Relaxed crystal structures

IrP2 (P21/c), relaxed in HSE06:
{"group": "P2_1/c", "cell": {"a": 5.734, "b": 5.782, "c": 5.84, "beta": 111.5}, "sites": [["Ir", "4e", 0.2277, 0.0009, 0.2074], ["P", "4e", 0.1657, 0.1234, 0.8105], ["P", "4e", 0.3418, 0.6185, 0.1283]]}

IrPSe (P213), relaxed in HSE06:
{"group": "P2_13", "cell": {"a": 5.797}, "sites": [["Ir", "4a", 0.9872, 0.9872, 0.9872], ["P", "4a", 0.3851, 0.3851, 0.3851], ["Se", "4a", 0.6146, 0.6146, 0.6146]]}

IrPTe (Pca21), relaxed in HSE06:
{"group": "Pca2_1", "cell": {"a": 6.029, "b": 6.057, "c": 6.023}, "sites": [["Ir", "4a", 0.0192, 0.2245, 0], ["P", "4a", 0.122, 0.1189, 0.3705], ["Te", "4a", 0.1157, 0.6413, 0.1084]]}

IrPTe (P213), relaxed in HSE06:
{"group": "P2_13", "cell": {"a": 6.027}, "sites": [["Ir", "4a", 0.9805, 0.9805, 0.9805], ["P", "4a", 0.3817, 0.3817, 0.3817], ["Te", "4a", 0.6203, 0.6203, 0.6203]]}

PtIr2OsP4Te4 (P1), relaxed in HSE06:
{"group": "P1", "cell": {"a": 6.047, "b": 6.076, "c": 6.04, "alpha": 89.81, "beta": 90.19, "gamma": 89.98}, "sites": [["Ir", "1a", 0.0192, 0.2245, 0], ["Ir", "1a", 0.9807, 0.776, 0.4993], ["Os", "1a", 0.5189, 0.7748, -0.0002], ["Pt", "1a", 0.4789, 0.2226, 0.5004], ["P", "1a", 0.1146, 0.1153, 0.3677], ["P", "1a", 0.8742, 0.8788, 0.8714], ["P", "1a", 0.6234, 0.8726, 0.3614], ["P", "1a", 0.3761, 0.1128, 0.8803], ["Te", "1a", 0.118, 0.6424, 0.1072], ["Te", "1a", 0.887, 0.3609, 0.6098], ["Te", "1a", 0.6174, 0.3631, 0.1037], ["Te", "1a", 0.3847, 0.6466, 0.6112]]}

IrPTe (R3), relaxed in HSE06:
{"group": "R3", "cell": {"a": 8.532, "c": 10.455}, "sites": [["Ir", "3a", 0, 0, 0.9805], ["Ir", "9b", 0.1942, 0.8439, 0.3308], ["P", "3a", 0, 0, 0.6252], ["Te", "3a", 0, 0, 0.3862], ["P", "9b", 0.5769, 0.6633, 0.5354], ["Te", "9b", 0.4192, 0.3455, 0.4565]]}

IrSnP (Pmn21), relaxed in HSE06:
{"group": "Pmn2_1", "cell": {"a": 2.987, "b": 5.66, "c": 6.324}, "sites": [["Ir", "2a", 0, 0.294, 0], ["P", "2a", 0, 0.4309, 0.357], ["Sn", "2a", 0, 0.0881, 0.6238]]}

Ir2SnP2Te (Pc), relaxed in HSE06:
{"group": "Pc", "cell": {"a": 6.228, "b": 6.185, "c": 6.239, "beta": 112.51}, "sites": [["Ir", "2a", 0.215, 0.7711, 0.2], ["Ir", "2a", 0.807, 0.7341, 0.7948], ["P", "2a", 0.1673, 0.884, 0.8262], ["P", "2a", 0.8747, 0.6092, 0.174], ["Sn", "2a", 0.3518, 0.3785, 0.1361], ["Te", "2a", 0.6632, 0.1304, 0.8588]]}

IrPTe (Pbca), relaxed in HSE06:
{"group": "Pbca", "cell": {"a": 6.034, "b": 6.058, "c": 12.213}, "sites": [["Ir", "8c", 0.9803, 0.1753, 0.3592], ["P", "8c", 0.1228, 0.047, 0.1895], ["Te", "8c", 0.8813, 0.2894, 0.0734]]}

IrPTe (Pbca), relaxed in HSEsol:
{"group": "Pbca", "cell": {"a": 5.998, "b": 6.021, "c": 12.131}, "sites": [["Ir", "8c", 0.9803, 0.1751, 0.3593], ["P", "8c", 0.1231, 0.0464, 0.1895], ["Te", "8c", 0.8809, 0.2892, 0.0732]]}
